Relaxed structures from a DFT study of the aqueous cleavage of the Ge-H bond of Ge(SiH3)F2-H (a cluster model of SiGe) by F⁻; 3 further explicit waters

They can include metastable forms and fragments. Learned potentials proposed many of the starting structures.

The reactants' complex (3 F, 1 Ge, 10 H, 3 O and 1 Si atoms, charge -1, singlet), relaxed in B3LYP-D4 in a continuum of water:
18
pbc="F F F"
F -1.998 1.984 -1.234
Ge -1.076 0.549 -0.652
F -1.872 -0.711 -1.693
Si 1.165 0.755 -1.441
H -1.688 0.269 0.72
F 1.068 0.545 1.205
O -0.01 2.802 1.852
O 0.619 -1.964 1.421
O -0.289 -3.052 -0.958
H 1.008 0.854 -2.921
H 1.945 -0.462 -1.148
H 1.772 2.014 -0.965
H -0.909 2.58 2.133
H 0.413 1.921 1.643
H 0.792 -0.975 1.373
H -0.051 -2.071 2.112
H 0.018 -2.638 -0.115
H -0.906 -2.402 -1.333

The products' complex (3 F, 1 Ge, 10 H, 3 O and 1 Si atoms, charge -1, singlet), relaxed in B3LYP-D4 in a continuum of water:
18
pbc="F F F"
F 0.68 -1.004 -1.783
Ge 0.777 -1.372 0.099
F 1.09 -1.767 1.919
Si -1.609 -1.465 0.201
H -1.1 1.244 2.15
F 1.749 -2.824 -0.331
O 0.643 2.52 -0.26
O 1.847 0.088 0.243
O -0.375 1.374 -2.625
H -2.067 -1.776 1.574
H -2.053 -2.522 -0.741
H -2.13 -0.149 -0.235
H -0.101 1.897 -1.841
H -0.03 2.637 0.427
H 2.193 0.132 1.15
H 1.076 1.659 -0.038
H -0.555 0.847 2.503
H -0.033 0.48 -2.413

An intermediate (3 F, 1 Ge, 10 H, 3 O and 1 Si atoms, charge -1, singlet), relaxed in B3LYP-D4 in a continuum of water:
18
pbc="F F F"
F 0.925 0.829 2.087
Ge 1.299 0.848 0.154
F 2.576 2.079 0.492
Si -0.852 1.787 -0.284
H 1.868 -0.57 0.259
F 1.797 0.929 -1.727
O 0.402 -1.274 -2.653
O -0.624 -1.334 2.31
O -1.175 -1.761 -0.368
H -1.311 1.444 -1.651
H -0.714 3.263 -0.174
H -1.841 1.318 0.715
H -0.125 -1.426 -1.839
H 0.94 -0.483 -2.441
H -0.027 -0.547 2.331
H -0.099 -2.059 2.681
H -0.962 -1.611 0.585
H -2.079 -1.431 -0.478

An intermediate (3 F, 1 Ge, 10 H, 3 O and 1 Si atoms, charge -1, singlet), relaxed in B3LYP-D4 in a continuum of water:
18
pbc="F F F"
F -0.687 1.164 -1.11
Ge 1.019 0.242 -0.774
F 1.24 1.763 0.364
Si 0.03 -1.559 -2.054
H 2.339 -0.316 -0.132
F 1.812 1.18 -2.169
O 1.218 0.982 2.91
O -0.014 -0.645 1.05
O -2.538 0.326 0.576
H -1.289 -1.977 -1.506
H 0.912 -2.763 -2.06
H -0.182 -1.16 -3.474
H 1.296 1.466 2.055
H 0.611 1.511 3.449
H 0.339 -0.199 1.857
H -0.977 -0.422 1.027
H -1.996 0.713 -0.154
H -3.133 -0.306 0.144

A reactant or product on its own (2 F, 1 Ge, 4 H and 1 Si atoms, singlet), relaxed in B3LYP-D4 in a continuum of water:
8
pbc="F F F"
F -2.261 0.226 0.529
Ge -0.647 0.895 0.132
F -0.197 1.539 1.743
Si 0.812 -0.946 -0.356
H -0.934 2.135 -0.721
H 2.183 -0.404 -0.483
H 0.347 -1.556 -1.623
H 0.698 -1.888 0.78

A reactant or product on its own (3 F, 1 Ge, 3 H and 1 Si atoms, singlet), relaxed in B3LYP-D4 in a continuum of water:
8
pbc="F F F"
F 1.167 -0.779 1.981
Ge 0.821 0.247 0.587
F 0.825 1.839 1.349
F 2.397 0.262 -0.208
Si -1.084 -0.326 -0.771
H -0.753 -1.654 -1.324
H -1.152 0.745 -1.784
H -2.221 -0.335 0.171
